Relaxed surfaces of Hf5O2 (C2/c)

Miller indices refer to the conventional cell with roughly a = 14.1 Å, b = 5.6 Å, c = 6.0 Å, beta = 104.8°. A slab's termination, or an adsorbate's site, needn't be the most stable one. Unless it was free, the lattice is the bulk crystal's, which may come from another functional.

A (100) slab (20 Hf and 8 O atoms), relaxed in r2SCAN:
28
Lattice="5.6181 0 0 0 6.007 0 0 0 27.1824" pbc="T T F"
Hf 0.391 2.258 7.691
Hf 5.227 5.262 7.691
O 4.26 1.151 8.095
O 1.358 4.154 8.095
Hf 2.369 0.175 8.722
Hf 3.249 3.178 8.722
Hf 5.115 0.961 10.232
Hf 0.503 3.965 10.232
Hf 2.336 1.796 11.548
Hf 3.282 4.799 11.548
O 4.231 0.722 12.26
O 1.387 3.725 12.26
Hf 5.145 2.667 12.92
Hf 0.473 5.67 12.92
Hf 3.282 0.458 14.262
Hf 2.336 3.461 14.262
O 4.196 2.403 14.922
O 1.422 5.407 14.922
Hf 0.473 1.329 15.634
Hf 5.145 4.332 15.634
Hf 3.312 2.164 16.95
Hf 2.306 5.167 16.95
Hf 0.44 2.95 18.46
Hf 5.178 5.954 18.46
O 4.167 1.974 19.088
O 1.451 4.978 19.088
Hf 2.418 0.867 19.491
Hf 3.2 3.87 19.491

A (100) slab with Hf3 beyond the crystal's formula (18 Hf and 6 O atoms), relaxed in r2SCAN:
24
Lattice="5.6181 0 0 0 6.007 0 0 0 25.791" pbc="T T F"
Hf 3.22 2.318 7.742
Hf 2.429 5.323 7.693
O 1.431 1.21 8.074
O 4.195 4.225 8.14
Hf 0.476 3.229 8.746
Hf 5.17 0.26 8.765
Hf 2.34 0.991 10.21
Hf 3.285 4.007 10.267
O 4.244 5.965 10.851
Hf 5.147 1.937 11.461
Hf 0.474 4.874 11.561
Hf 2.297 2.751 12.88
Hf 3.321 5.707 12.911
Hf 5.144 3.584 14.23
Hf 0.471 0.515 14.33
O 1.374 2.493 14.94
Hf 2.333 4.451 15.524
Hf 3.278 1.461 15.581
Hf 0.448 2.191 17.026
Hf 5.142 5.229 17.045
O 4.187 1.241 17.717
O 1.423 4.233 17.651
Hf 2.398 0.133 18.049
Hf 3.19 3.135 18.098

A (100) slab with HfO2 beyond the crystal's formula (36 Hf and 16 O atoms), relaxed in r2SCAN:
52
Lattice="5.6181 0 0 0 12.0139 0 0 0 27.1824" pbc="T T F"
Hf 5.405 11.325 7.679
Hf 0.582 2.368 7.76
O 4.397 1.176 8.08
O 1.748 4.082 8.164
O 1.506 10.338 8.206
O 3.735 7.369 8.397
Hf 2.508 0.225 8.701
Hf 3.275 9.313 8.785
Hf 2.31 6.005 8.948
Hf 3.401 3.039 8.982
Hf 5.03 6.986 10.094
Hf 0.512 4.02 10.222
Hf 0.585 10.012 10.204
Hf 5.17 0.933 10.26
Hf 2.318 1.779 11.563
Hf 3.285 4.833 11.577
Hf 2.317 7.766 11.599
Hf 3.301 10.767 11.616
O 4.223 0.697 12.244
O 1.381 3.721 12.253
O 4.242 6.753 12.261
O 1.394 9.726 12.264
Hf 5.131 2.657 12.898
Hf 0.45 5.683 12.897
Hf 5.159 8.67 12.887
Hf 0.492 11.682 12.929
Hf 3.297 0.468 14.284
Hf 2.317 3.456 14.253
Hf 3.268 6.468 14.295
Hf 2.359 9.456 14.285
O 4.204 2.428 14.938
O 1.416 5.413 14.918
O 4.185 8.386 14.921
O 1.428 11.418 14.929
Hf 0.491 1.346 15.619
Hf 5.126 4.372 15.566
Hf 0.492 7.373 15.583
Hf 5.142 10.306 15.605
Hf 3.257 2.192 16.922
Hf 2.224 5.127 16.978
Hf 2.297 11.119 16.96
Hf 3.397 8.153 17.088
Hf 5.026 0.086 18.2
Hf 0.499 9.134 18.234
Hf 5.152 5.825 18.397
Hf 0.301 2.9 18.481
O 4.692 7.77 18.786
O 1.303 4.8 18.977
O 1.061 11.057 19.018
O 4.03 1.949 19.102
Hf 2.227 0.757 19.422
Hf 3.022 3.814 19.504

A (100) slab with HfO2 beyond the crystal's formula (16 Hf and 8 O atoms), relaxed in r2SCAN:
24
Lattice="5.6181 0 0 0 6.007 0 0 0 25.8842" pbc="T T F"
O 3.768 1.324 7.664
O 1.85 4.328 7.664
Hf 2.278 0.153 8.381
Hf 3.34 3.156 8.381
Hf 4.993 0.949 9.484
Hf 0.626 3.953 9.484
Hf 2.327 1.781 10.995
Hf 3.291 4.784 10.995
O 4.245 0.724 11.611
O 1.373 3.727 11.611
Hf 5.139 2.679 12.23
Hf 0.48 5.682 12.23
Hf 3.289 0.446 13.654
Hf 2.33 3.45 13.654
O 4.182 2.401 14.274
O 1.436 5.405 14.274
Hf 0.482 1.344 14.889
Hf 5.136 4.348 14.889
Hf 3.435 2.176 16.401
Hf 2.183 5.179 16.401
Hf 0.531 2.972 17.504
Hf 5.087 5.976 17.504
O 4.659 1.801 18.22
O 0.959 4.804 18.22

A (100) slab with HfO2 beyond the crystal's formula (36 Hf and 16 O atoms), relaxed in r2SCAN:
52
Lattice="6.007 0 0 0 11.2362 0 0 0 27.1824" pbc="T T F"
Hf 5.289 0.39 7.716
Hf 2.284 10.87 7.719
O 1.172 1.437 8.074
O 4.174 9.823 8.064
O 4.308 4.12 8.387
O 1.295 7.134 8.372
Hf 3.143 2.387 8.73
Hf 0.135 8.866 8.73
Hf 0.022 3.121 8.881
Hf 3.022 8.132 8.865
Hf 0.974 6.18 10.147
Hf 3.964 5.06 10.167
Hf 0.996 0.463 10.277
Hf 3.997 10.796 10.267
Hf 1.768 3.284 11.539
Hf 4.772 7.94 11.503
Hf 4.808 2.327 11.614
Hf 1.804 8.929 11.588
O 3.719 4.223 12.232
O 0.725 6.996 12.207
O 0.721 1.381 12.306
O 3.731 9.877 12.285
Hf 5.683 5.137 12.904
Hf 2.679 6.085 12.881
Hf 5.668 10.767 12.932
Hf 2.669 0.487 12.96
Hf 0.456 7.94 14.222
Hf 0.446 2.342 14.301
Hf 3.448 3.29 14.278
Hf 3.464 8.896 14.25
O 2.404 7.046 14.876
O 5.4 9.786 14.897
O 2.4 1.431 14.975
O 5.413 4.204 14.95
Hf 1.357 5.143 15.643
Hf 4.324 6.101 15.569
Hf 1.321 10.734 15.594
Hf 4.36 0.487 15.679
Hf 2.129 7.964 16.906
Hf 5.134 8.867 16.915
Hf 2.151 2.247 17.036
Hf 5.167 3.367 17.016
Hf 0.103 0.296 18.318
Hf 3.103 5.306 18.301
Hf 5.989 6.04 18.453
Hf 2.99 10.797 18.452
O 1.83 1.293 18.811
O 4.824 4.307 18.795
O 1.953 6.99 19.108
O 4.958 9.84 19.119
Hf 3.843 8.037 19.467
Hf 0.84 8.793 19.463

A (100) slab with Hf3O2 beyond the crystal's formula (38 Hf and 16 O atoms), relaxed in r2SCAN:
54
Lattice="5.6181 0 0 0 12.0139 0 0 0 27.1824" pbc="T T F"
Hf 0.532 2.371 7.727
Hf 0.333 8.204 7.726
Hf 5.267 11.293 7.674
O 4.322 1.144 8.094
O 1.354 10.127 8.089
O 1.711 4.066 8.167
O 4.191 7.285 8.214
Hf 2.405 0.135 8.719
Hf 2.463 6.129 8.728
Hf 3.218 9.189 8.722
Hf 3.35 3.004 8.957
Hf 5.177 0.962 10.242
Hf 0.546 4.035 10.191
Hf 5.092 6.976 10.23
Hf 0.504 9.972 10.238
Hf 2.334 7.776 11.534
Hf 2.328 1.807 11.564
Hf 3.298 4.802 11.569
Hf 3.3 10.787 11.57
O 4.228 0.706 12.237
O 1.378 3.732 12.259
O 4.241 6.735 12.272
O 1.392 9.728 12.255
Hf 5.137 2.669 12.901
Hf 0.468 5.671 12.926
Hf 5.155 8.671 12.917
Hf 0.481 11.676 12.922
Hf 3.29 0.456 14.282
Hf 2.328 3.462 14.261
Hf 3.272 6.468 14.266
Hf 2.342 9.468 14.257
O 4.2 2.419 14.945
O 1.417 5.411 14.927
O 4.186 8.404 14.91
O 1.431 11.407 14.923
Hf 0.481 1.318 15.618
Hf 5.127 4.352 15.613
Hf 0.475 7.363 15.648
Hf 5.13 10.337 15.614
Hf 3.25 2.163 16.941
Hf 2.305 5.167 16.944
Hf 3.336 8.163 16.953
Hf 2.263 11.104 16.991
Hf 5.077 0.12 18.225
Hf 0.404 2.99 18.463
Hf 5.209 5.95 18.46
Hf 0.346 9.009 18.455
O 4.236 7.854 18.968
O 1.098 11.073 19.016
O 4.105 1.981 19.088
O 1.455 5.012 19.094
Hf 2.277 0.753 19.455
Hf 3.16 3.845 19.508
Hf 2.476 6.935 19.457

A (100) slab with Hf beyond the crystal's formula (36 Hf and 14 O atoms), relaxed in r2SCAN:
50
Lattice="6.007 0 0 0 11.2362 0 0 0 25.791" pbc="T T F"
Hf 2.317 2.378 7.725
Hf 5.322 3.211 7.717
Hf 2.31 8.008 7.732
Hf 5.315 8.801 7.682
O 1.231 4.174 8.114
O 4.209 7.033 8.105
O 1.205 9.795 8.081
O 4.243 1.416 8.155
Hf 0.258 0.439 8.746
Hf 3.225 10.748 8.741
Hf 3.25 5.132 8.771
Hf 0.242 6.089 8.785
Hf 4.015 2.341 10.244
Hf 0.998 3.266 10.246
Hf 0.987 8.901 10.205
Hf 3.989 7.93 10.266
O 5.947 1.364 10.814
O 2.965 4.204 10.826
O 5.983 7.018 10.879
Hf 1.924 0.466 11.454
Hf 4.901 5.147 11.511
Hf 1.914 6.083 11.481
Hf 4.872 10.759 11.558
Hf 5.742 2.27 12.891
Hf 2.717 3.348 12.9
Hf 5.695 7.922 12.916
Hf 2.763 8.932 12.875
Hf 3.587 6.095 14.233
Hf 3.558 0.471 14.28
Hf 0.528 5.152 14.337
Hf 0.538 10.771 14.31
O 2.476 9.836 14.912
O 5.494 1.414 14.965
O 2.511 4.254 14.977
Hf 1.454 2.352 15.545
Hf 4.443 3.277 15.547
Hf 4.469 8.924 15.525
Hf 1.465 7.954 15.586
Hf 5.209 0.486 17.02
Hf 2.194 5.179 17.045
Hf 2.209 10.765 17.006
Hf 5.233 6.106 17.05
O 4.215 4.202 17.636
O 1.221 1.444 17.677
O 1.246 7.059 17.71
O 4.249 9.821 17.686
Hf 3.136 2.407 18.074
Hf 0.135 3.24 18.066
Hf 3.143 8.054 18.109
Hf 0.141 8.846 18.059

A (100) slab with Hf4O4 beyond the crystal's formula (34 Hf and 16 O atoms), relaxed in r2SCAN:
50
Lattice="5.6181 0 0 0 12.0139 0 0 0 27.1824" pbc="T T F"
Hf 5.129 11.381 7.789
O 3.944 1.094 8.202
O 1.319 10.38 8.156
O 1.845 4.273 8.307
O 3.654 7.403 8.339
Hf 3.123 9.32 8.734
Hf 3.301 3.018 8.944
Hf 2.235 0.117 9.042
Hf 2.238 6.127 9.033
Hf 0.576 3.949 10.11
Hf 4.94 7.018 10.087
Hf 0.483 9.976 10.231
Hf 5.059 0.999 10.253
Hf 2.314 1.801 11.623
Hf 3.291 4.784 11.59
Hf 2.32 7.766 11.641
Hf 3.292 10.776 11.586
O 1.37 3.739 12.236
O 4.245 6.739 12.238
O 1.383 9.716 12.25
O 4.221 0.713 12.294
Hf 5.142 2.692 12.903
Hf 0.465 5.678 12.862
Hf 5.147 8.675 12.913
Hf 0.485 11.676 12.896
Hf 3.285 0.433 14.279
Hf 2.324 3.463 14.286
Hf 3.28 6.464 14.269
Hf 2.344 9.461 14.32
O 4.206 2.412 14.889
O 1.426 5.423 14.932
O 4.182 8.399 14.944
O 1.439 11.399 14.946
Hf 0.489 7.373 15.541
Hf 0.495 1.324 15.559
Hf 5.135 4.363 15.596
Hf 5.136 10.354 15.592
Hf 3.368 2.126 16.929
Hf 2.326 5.163 16.951
Hf 3.487 8.121 17.095
Hf 2.233 11.19 17.072
Hf 0.574 3.007 18.14
Hf 0.571 9.012 18.149
Hf 5.126 0.107 18.238
Hf 5.304 5.818 18.448
O 4.773 7.735 18.844
O 0.964 10.866 18.875
O 4.483 2.031 18.98
O 1.49 4.758 19.026
Hf 3.298 3.758 19.394

A (100) slab (20 Hf and 8 O atoms), relaxed in RPBE:
28
Lattice="5.6915 0 0 0 6.0889 0 0 0 27.341" pbc="T T F"
Hf 0.39 2.268 7.696
Hf 5.302 5.312 7.696
O 4.306 1.133 8.066
O 1.385 4.177 8.066
Hf 2.396 0.156 8.771
Hf 3.296 3.201 8.771
Hf 5.197 0.944 10.264
Hf 0.495 3.989 10.264
Hf 2.365 1.79 11.599
Hf 3.326 4.835 11.599
O 4.289 0.704 12.322
O 1.403 3.749 12.322
Hf 5.211 2.676 12.988
Hf 0.481 5.721 12.988
Hf 3.327 0.432 14.353
Hf 2.365 3.476 14.353
O 4.248 2.404 15.019
O 1.443 5.448 15.019
Hf 0.48 1.318 15.742
Hf 5.211 4.362 15.742
Hf 3.341 2.164 17.077
Hf 2.351 5.208 17.077
Hf 0.45 2.952 18.57
Hf 5.241 5.996 18.57
O 4.231 1.975 19.275
O 1.461 5.02 19.275
Hf 2.456 0.84 19.645
Hf 3.235 3.885 19.645

A (100) slab with N added as an adsorbate (20 Hf, 1 N and 8 O atoms), relaxed in RPBE with the first 20 atoms held:
29
Lattice="5.6915 0 0 0 6.0889 0 0 0 27.341" pbc="T T F"
Hf 0.39 2.268 6.446
Hf 5.302 5.312 6.446
O 4.306 1.133 6.816
O 1.385 4.177 6.816
Hf 2.396 0.156 7.521
Hf 3.296 3.201 7.521
Hf 5.197 0.944 9.014
Hf 0.495 3.989 9.014
Hf 2.365 1.79 10.349
Hf 3.326 4.835 10.349
O 4.289 0.704 11.072
O 1.403 3.749 11.072
Hf 5.211 2.676 11.738
Hf 0.481 5.721 11.738
Hf 3.327 0.432 13.103
Hf 2.365 3.476 13.103
O 4.248 2.404 13.769
O 1.443 5.448 13.769
Hf 0.48 1.318 14.492
Hf 5.211 4.362 14.492
Hf 3.32 2.181 15.81
Hf 2.309 5.152 15.822
Hf 5.164 6.063 17.214
Hf 0.356 3.023 17.472
O 4.178 2.025 18.046
O 1.361 5.132 17.963
Hf 2.349 0.86 18.447
Hf 3.087 3.835 18.549
N 1.605 2.627 19.176

A (510) slab (30 Hf and 12 O atoms), relaxed in RPBE:
42
Lattice="6.0889 0 0 -1.8139 15.7994 0 0 0 22.4739" pbc="T T F"
O 4.233 3.734 7.715
O 1.141 1.111 8.518
Hf -0.047 3.078 8.547
O 3.69 10.731 8.525
Hf 5.302 0.048 8.716
Hf 0.912 6.395 8.655
Hf 1.757 9.599 8.675
Hf 2.655 12.709 8.714
Hf 3.081 2.345 8.78
Hf 4.028 5.428 8.91
Hf 4.831 8.793 9.08
Hf -0.338 11.841 9.081
Hf 0.461 15 9.065
O 0.69 8.196 10.026
O 2.39 14.478 10.033
Hf 1.754 4.422 10.882
Hf 0.964 1.253 11.007
Hf 2.678 7.572 10.979
Hf 3.481 10.756 11.073
Hf 4.359 13.936 11.079
O 3.742 5.59 11.167
O -0.634 11.899 11.307
Hf 4.838 3.553 11.395
Hf -0.373 6.733 11.401
Hf 3.958 0.437 11.467
Hf 0.43 9.917 11.495
Hf 1.354 13.067 11.592
O 0.718 3.011 12.441
O 2.418 9.293 12.448
Hf 2.647 2.488 13.409
Hf 3.446 5.648 13.393
Hf 4.366 8.696 13.394
Hf -0.92 12.061 13.564
Hf 0.027 15.144 13.694
Hf 5.709 1.641 13.758
Hf 0.453 4.78 13.76
Hf 1.352 7.89 13.799
Hf 2.196 11.094 13.818
O -0.582 6.758 13.949
Hf 3.155 14.411 13.927
O 3.781 0.579 13.956
O -1.125 13.755 14.758

A (510) slab with N added as an adsorbate (30 Hf, 1 N and 12 O atoms), relaxed in RPBE with the first 27 atoms held:
43
Lattice="6.0889 0 0 -1.8139 15.7994 0 0 0 22.4739" pbc="T T F"
O 4.233 3.734 6.465
O 1.141 1.111 7.268
Hf -0.047 3.078 7.297
O 3.69 10.731 7.275
Hf 0.912 6.395 7.405
Hf 1.757 9.599 7.425
Hf 5.302 0.048 7.466
Hf 3.081 2.345 7.53
Hf 2.655 12.709 7.464
Hf 4.028 5.428 7.66
Hf 4.831 8.793 7.83
Hf -0.338 11.841 7.831
Hf 0.461 15 7.815
O 0.69 8.196 8.776
O 2.39 14.478 8.783
Hf 1.754 4.422 9.632
Hf 2.678 7.572 9.729
Hf 0.964 1.253 9.757
Hf 3.481 10.756 9.823
Hf 4.359 13.936 9.829
O 3.742 5.59 9.917
Hf 4.838 3.553 10.145
O -0.634 11.899 10.057
Hf 3.958 0.437 10.217
Hf -0.373 6.733 10.151
Hf 0.43 9.917 10.245
Hf 1.354 13.067 10.342
O 0.694 2.986 11.202
O 2.393 9.306 11.238
Hf 3.444 5.642 12.143
Hf 4.374 8.672 12.121
Hf 2.622 2.446 12.159
Hf -0.012 15.188 12.196
Hf -0.906 12.066 12.288
Hf 0.445 4.754 12.502
Hf 1.359 7.856 12.549
Hf 5.697 1.583 12.555
N 1.008 13.129 12.599
O 3.785 0.496 12.733
O -0.589 6.738 12.702
Hf 2.191 11.125 12.67
Hf 2.936 14.218 12.693
O 3.603 12.411 13.57

A (510) slab with N added as an adsorbate (30 Hf, 1 N and 12 O atoms), relaxed in RPBE with the first 27 atoms held:
43
Lattice="6.0889 0 0 -1.8139 15.7994 0 0 0 22.4739" pbc="T T F"
O 4.233 3.734 6.465
O 1.141 1.111 7.268
Hf -0.047 3.078 7.297
O 3.69 10.731 7.275
Hf 0.912 6.395 7.405
Hf 1.757 9.599 7.425
Hf 5.302 0.048 7.466
Hf 3.081 2.345 7.53
Hf 2.655 12.709 7.464
Hf 4.028 5.428 7.66
Hf 4.831 8.793 7.83
Hf -0.338 11.841 7.831
Hf 0.461 15 7.815
O 0.69 8.196 8.776
O 2.39 14.478 8.783
Hf 1.754 4.422 9.632
Hf 2.678 7.572 9.729
Hf 0.964 1.253 9.757
Hf 3.481 10.756 9.823
Hf 4.359 13.936 9.829
O 3.742 5.59 9.917
Hf 4.838 3.553 10.145
O -0.634 11.899 10.057
Hf 3.958 0.437 10.217
Hf -0.373 6.733 10.151
Hf 0.43 9.917 10.245
Hf 1.354 13.067 10.342
O 0.678 3.004 11.201
O 2.393 9.282 11.2
Hf 2.651 2.536 12.11
Hf 3.44 5.65 12.139
Hf 4.359 8.689 12.115
Hf -1.004 11.931 12.277
Hf 0.003 15.317 12.295
Hf 0.447 4.785 12.515
Hf 1.338 7.856 12.544
Hf 5.72 1.633 12.587
O 3.693 0.604 12.658
O -0.594 6.75 12.713
Hf 2.221 11.031 12.736
Hf 3.035 14.273 12.763
N 3.478 12.421 13.514
O -1.661 15.603 13.526

A (510) slab (30 Hf and 12 O atoms), relaxed in RPBE with the first 27 atoms held:
42
Lattice="6.0889 0 0 -1.8139 15.7994 0 0 0 22.4739" pbc="T T F"
O 4.233 3.734 6.465
O 1.141 1.111 7.268
Hf -0.047 3.078 7.297
O 3.69 10.731 7.275
Hf 0.912 6.395 7.405
Hf 1.757 9.599 7.425
Hf 5.302 0.048 7.466
Hf 3.081 2.345 7.53
Hf 2.655 12.709 7.464
Hf 4.028 5.428 7.66
Hf 4.831 8.793 7.83
Hf -0.338 11.841 7.831
Hf 0.461 15 7.815
O 0.69 8.196 8.776
O 2.39 14.478 8.783
Hf 1.754 4.422 9.632
Hf 2.678 7.572 9.729
Hf 0.964 1.253 9.757
Hf 3.481 10.756 9.823
Hf 4.359 13.936 9.829
O 3.742 5.59 9.917
Hf 4.838 3.553 10.145
O -0.634 11.899 10.057
Hf 3.958 0.437 10.217
Hf -0.373 6.733 10.151
Hf 0.43 9.917 10.245
Hf 1.354 13.067 10.342
O 0.704 3.011 11.192
O 2.392 9.298 11.212
Hf 3.444 5.655 12.143
Hf 4.363 8.715 12.129
Hf 2.636 2.483 12.159
Hf -0.035 15.274 12.179
Hf -0.97 11.955 12.259
Hf 5.709 1.628 12.547
Hf 0.445 4.769 12.505
Hf 1.336 7.866 12.543
Hf 3.008 14.293 12.636
O 3.783 0.55 12.703
O -0.597 6.75 12.689
Hf 2.199 11.073 12.679
O 3.453 12.475 13.516

A (112) slab (30 Hf and 12 O atoms), relaxed in RPBE:
42
Lattice="7.652 0 0 -2.7899 12.6041 0 0 0 22.4004" pbc="T T F"
O 0.952 5.241 7.765
O 1.299 1.145 8.474
O 4.779 6.268 8.524
Hf 2.513 6.377 8.528
Hf 6.695 1.408 8.628
Hf -1.667 11.527 8.6
Hf 4.582 3.998 8.655
Hf 0.448 9.006 8.704
Hf 1.406 3.476 8.82
Hf -0.611 6.02 8.889
Hf 3.502 1.026 9.037
Hf 4.955 8.538 9.043
Hf 2.927 11.127 8.995
O 5.105 2.277 9.959
O -1.187 9.862 9.999
Hf 6.701 3.616 10.934
Hf 1.113 1.052 10.998
Hf 4.574 6.136 11.007
Hf 2.498 8.669 10.954
Hf 0.406 11.151 10.975
O -0.845 5.876 11.141
O 2.679 10.96 11.259
Hf 3.51 3.179 11.402
Hf 1.428 5.685 11.426
Hf -0.664 8.167 11.446
Hf 4.912 10.7 11.394
Hf 5.575 0.616 11.467
O 7.171 1.955 12.442
O 3.021 6.974 12.401
Hf 1.122 3.206 13.364
Hf -1.093 5.708 13.405
Hf 4.531 8.298 13.357
Hf 2.445 10.816 13.512
Hf 3.218 0.756 13.58
Hf 0.042 0.234 13.745
Hf 1.386 7.829 13.697
Hf 5.581 2.824 13.773
Hf 3.501 5.309 13.8
O 3.324 3.087 13.926
Hf -0.678 10.459 13.872
O 4.707 10.568 13.876
O 0.882 11.595 14.635

A (112) slab with N added as an adsorbate (30 Hf, 1 N and 12 O atoms), relaxed in RPBE with the first 27 atoms held:
43
Lattice="7.652 0 0 -2.7899 12.6041 0 0 0 22.4004" pbc="T T F"
O 0.952 5.241 6.515
O 1.299 1.145 7.224
O 4.779 6.268 7.274
Hf 2.513 6.377 7.278
Hf -1.667 11.527 7.35
Hf 6.695 1.408 7.378
Hf 4.582 3.998 7.405
Hf 0.448 9.006 7.454
Hf 1.406 3.476 7.57
Hf -0.611 6.02 7.639
Hf 2.927 11.127 7.745
Hf 3.502 1.026 7.787
Hf 4.955 8.538 7.793
O 5.105 2.277 8.709
O -1.187 9.862 8.749
Hf 1.113 1.052 9.748
Hf 6.701 3.616 9.684
Hf 2.498 8.669 9.704
Hf 0.406 11.151 9.725
Hf 4.574 6.136 9.757
O -0.845 5.876 9.891
O 2.679 10.96 10.009
Hf 4.912 10.7 10.144
Hf 5.575 0.616 10.217
Hf 3.51 3.179 10.152
Hf 1.428 5.685 10.176
Hf -0.664 8.167 10.196
O 3.008 6.938 11.147
O 7.135 1.939 11.205
Hf 1.08 3.24 12.088
Hf -1.087 5.678 12.142
Hf 4.548 8.272 12.055
Hf 3.079 0.813 12.197
Hf 2.462 10.666 12.214
Hf 5.569 2.804 12.548
Hf 3.53 5.273 12.545
Hf 0.059 0.256 12.57
Hf 1.443 7.804 12.597
O 4.637 10.52 12.569
O 3.327 3.056 12.682
Hf -0.661 10.333 12.662
N 1.105 9.643 13.41
O -0.936 12.243 13.45

A (112) slab with N added as an adsorbate (30 Hf, 1 N and 12 O atoms), relaxed in RPBE with the first 27 atoms held:
43
Lattice="7.652 0 0 -2.7899 12.6041 0 0 0 22.4004" pbc="T T F"
O 0.952 5.241 6.515
O 1.299 1.145 7.224
O 4.779 6.268 7.274
Hf 2.513 6.377 7.278
Hf -1.667 11.527 7.35
Hf 6.695 1.408 7.378
Hf 4.582 3.998 7.405
Hf 0.448 9.006 7.454
Hf 1.406 3.476 7.57
Hf -0.611 6.02 7.639
Hf 2.927 11.127 7.745
Hf 3.502 1.026 7.787
Hf 4.955 8.538 7.793
O 5.105 2.277 8.709
O -1.187 9.862 8.749
Hf 1.113 1.052 9.748
Hf 6.701 3.616 9.684
Hf 2.498 8.669 9.704
Hf 0.406 11.151 9.725
Hf 4.574 6.136 9.757
O -0.845 5.876 9.891
O 2.679 10.96 10.009
Hf 4.912 10.7 10.144
Hf 5.575 0.616 10.217
Hf 3.51 3.179 10.152
Hf 1.428 5.685 10.176
Hf -0.664 8.167 10.196
O 7.176 1.953 11.191
O 3.025 6.99 11.174
Hf 1.126 3.197 12.126
Hf 4.63 8.245 12.142
Hf -1.097 5.807 12.158
Hf 3.213 0.742 12.292
Hf 2.464 10.784 12.259
Hf 0.029 0.231 12.499
Hf 5.582 2.81 12.514
Hf 3.509 5.293 12.529
Hf 1.354 7.81 12.452
N -0.846 8.065 12.631
Hf -0.679 10.287 12.635
O 3.339 3.071 12.675
O 4.734 10.573 12.655
O 0.834 11.538 13.312

A (112) slab (30 Hf and 12 O atoms), relaxed in RPBE with the first 27 atoms held:
42
Lattice="7.652 0 0 -2.7899 12.6041 0 0 0 22.4004" pbc="T T F"
O 0.952 5.241 6.515
O 1.299 1.145 7.224
O 4.779 6.268 7.274
Hf 2.513 6.377 7.278
Hf -1.667 11.527 7.35
Hf 6.695 1.408 7.378
Hf 4.582 3.998 7.405
Hf 0.448 9.006 7.454
Hf 1.406 3.476 7.57
Hf -0.611 6.02 7.639
Hf 2.927 11.127 7.745
Hf 3.502 1.026 7.787
Hf 4.955 8.538 7.793
O 5.105 2.277 8.709
O -1.187 9.862 8.749
Hf 1.113 1.052 9.748
Hf 6.701 3.616 9.684
Hf 2.498 8.669 9.704
Hf 0.406 11.151 9.725
Hf 4.574 6.136 9.757
O -0.845 5.876 9.891
O 2.679 10.96 10.009
Hf 4.912 10.7 10.144
Hf 5.575 0.616 10.217
Hf 3.51 3.179 10.152
Hf 1.428 5.685 10.176
Hf -0.664 8.167 10.196
O 7.146 1.929 11.21
O 3.019 6.956 11.159
Hf 1.085 3.232 12.091
Hf 4.533 8.288 12.104
Hf 3.124 0.79 12.231
Hf -1.072 5.684 12.151
Hf 2.52 10.674 12.186
Hf 5.577 2.809 12.545
Hf 3.513 5.281 12.537
Hf 1.423 7.82 12.52
Hf 0.067 0.238 12.574
Hf -0.656 10.355 12.561
O 4.686 10.49 12.626
O 3.329 3.06 12.674
O -0.921 12.208 13.443

A (100) slab with CO added as an adsorbate (1 C, 40 Hf and 17 O atoms), relaxed in RPBE with the first 28 atoms held:
58
Lattice="5.6915 6.0889 0 -5.6915 6.0889 0 0 0 27.341" pbc="T T F"
Hf 0.39 2.268 6.446
Hf -0.39 5.312 6.446
Hf 0.39 8.357 6.446
Hf -0.39 11.401 6.446
O 1.385 4.177 6.816
O -1.385 7.222 6.816
O 4.306 7.222 6.816
O 1.385 10.266 6.816
Hf -2.396 3.201 7.521
Hf -3.296 6.245 7.521
Hf 2.396 6.245 7.521
Hf -2.396 9.29 7.521
Hf -0.495 0.944 9.014
Hf 0.495 3.989 9.014
Hf -0.495 7.033 9.014
Hf 0.495 10.078 9.014
Hf -2.365 4.835 10.349
Hf 3.326 4.835 10.349
Hf -3.326 7.879 10.349
Hf 2.365 7.879 10.349
O 1.403 3.749 11.072
O -1.403 6.793 11.072
O 4.289 6.793 11.072
O 1.403 9.838 11.072
Hf -0.481 2.676 11.738
Hf -5.211 5.721 11.738
Hf 0.481 5.721 11.738
Hf -0.481 8.765 11.738
Hf 2.368 3.482 13.103
Hf -2.366 6.508 13.095
Hf 3.339 6.516 13.104
Hf 2.367 9.563 13.111
O -1.439 2.413 13.776
O -4.255 5.437 13.775
O 1.444 5.452 13.783
O -1.452 8.496 13.77
Hf 0.499 7.418 14.446
Hf 0.479 1.314 14.473
Hf -0.483 4.376 14.501
Hf -0.478 10.449 14.514
Hf -3.315 5.239 15.824
Hf 2.372 5.219 15.822
Hf -2.322 8.175 15.824
Hf 3.388 8.232 15.844
Hf 0.54 9.078 17.242
Hf 0.569 2.934 17.268
Hf 5.349 6.031 17.369
Hf -0.392 6.052 17.412
O -1.345 8.136 17.915
O -4.141 5.045 17.977
O 1.553 4.971 18.01
O -1.391 1.961 18.101
Hf 3.338 3.876 18.346
Hf 2.499 6.902 18.423
Hf -2.404 3.811 18.5
Hf -3.05 6.866 18.555
C -1.267 5.584 19.247
O -2.292 5.35 20.119

A (510) slab (40 Hf and 16 O atoms), relaxed in RPBE:
56
Lattice="6.0889 0 0 -1.8139 15.7994 0 0 0 24.9479" pbc="T T F"
O 4.24 3.773 7.754
O 1.144 1.145 8.521
O 3.703 10.711 8.519
Hf -0.056 3.101 8.58
Hf 2.668 12.715 8.633
Hf 5.298 0.061 8.684
Hf 0.938 6.407 8.702
Hf 1.768 9.589 8.691
Hf 3.081 2.375 8.82
Hf 4.037 5.458 8.968
Hf -0.344 11.812 9.017
Hf 0.447 15.014 9.011
Hf 4.84 8.76 9.101
O 2.392 14.469 9.978
O 0.702 8.18 10.062
Hf 1.765 4.447 10.934
Hf 0.949 1.264 10.994
Hf 2.679 7.598 11.048
Hf 4.367 13.908 11.019
Hf 3.486 10.767 11.05
O 3.757 5.624 11.219
O -0.626 11.903 11.245
Hf 3.971 0.39 11.449
Hf 4.831 3.557 11.44
Hf 1.329 13.05 11.4
Hf -0.358 6.741 11.466
Hf 0.438 9.906 11.499
O 0.694 2.991 12.483
O 2.414 9.373 12.465
Hf 2.671 2.458 13.449
Hf 3.466 5.622 13.482
Hf 4.366 8.806 13.508
Hf -0.863 11.973 13.498
Hf -0.035 15.112 13.548
O 3.734 0.46 13.703
O -0.649 6.739 13.729
Hf 5.711 1.597 13.898
Hf 0.429 4.765 13.9
Hf 3.016 14.255 13.929
Hf 1.343 7.916 14.014
Hf 2.159 11.099 13.954
O 2.406 4.184 14.885
O -1.097 13.693 14.97
Hf 4.356 3.603 15.847
Hf 3.452 0.551 15.931
Hf 0.847 13.149 15.936
Hf 5.16 6.906 15.98
Hf 0.027 9.988 16.128
Hf 2.17 5.956 16.246
Hf 1.34 2.774 16.257
Hf 3.899 12.302 16.264
Hf -1.374 15.447 16.315
O 5.494 1.652 16.429
Hf 3.164 9.263 16.368
O 1.964 11.218 16.427
O 4.957 8.59 17.194
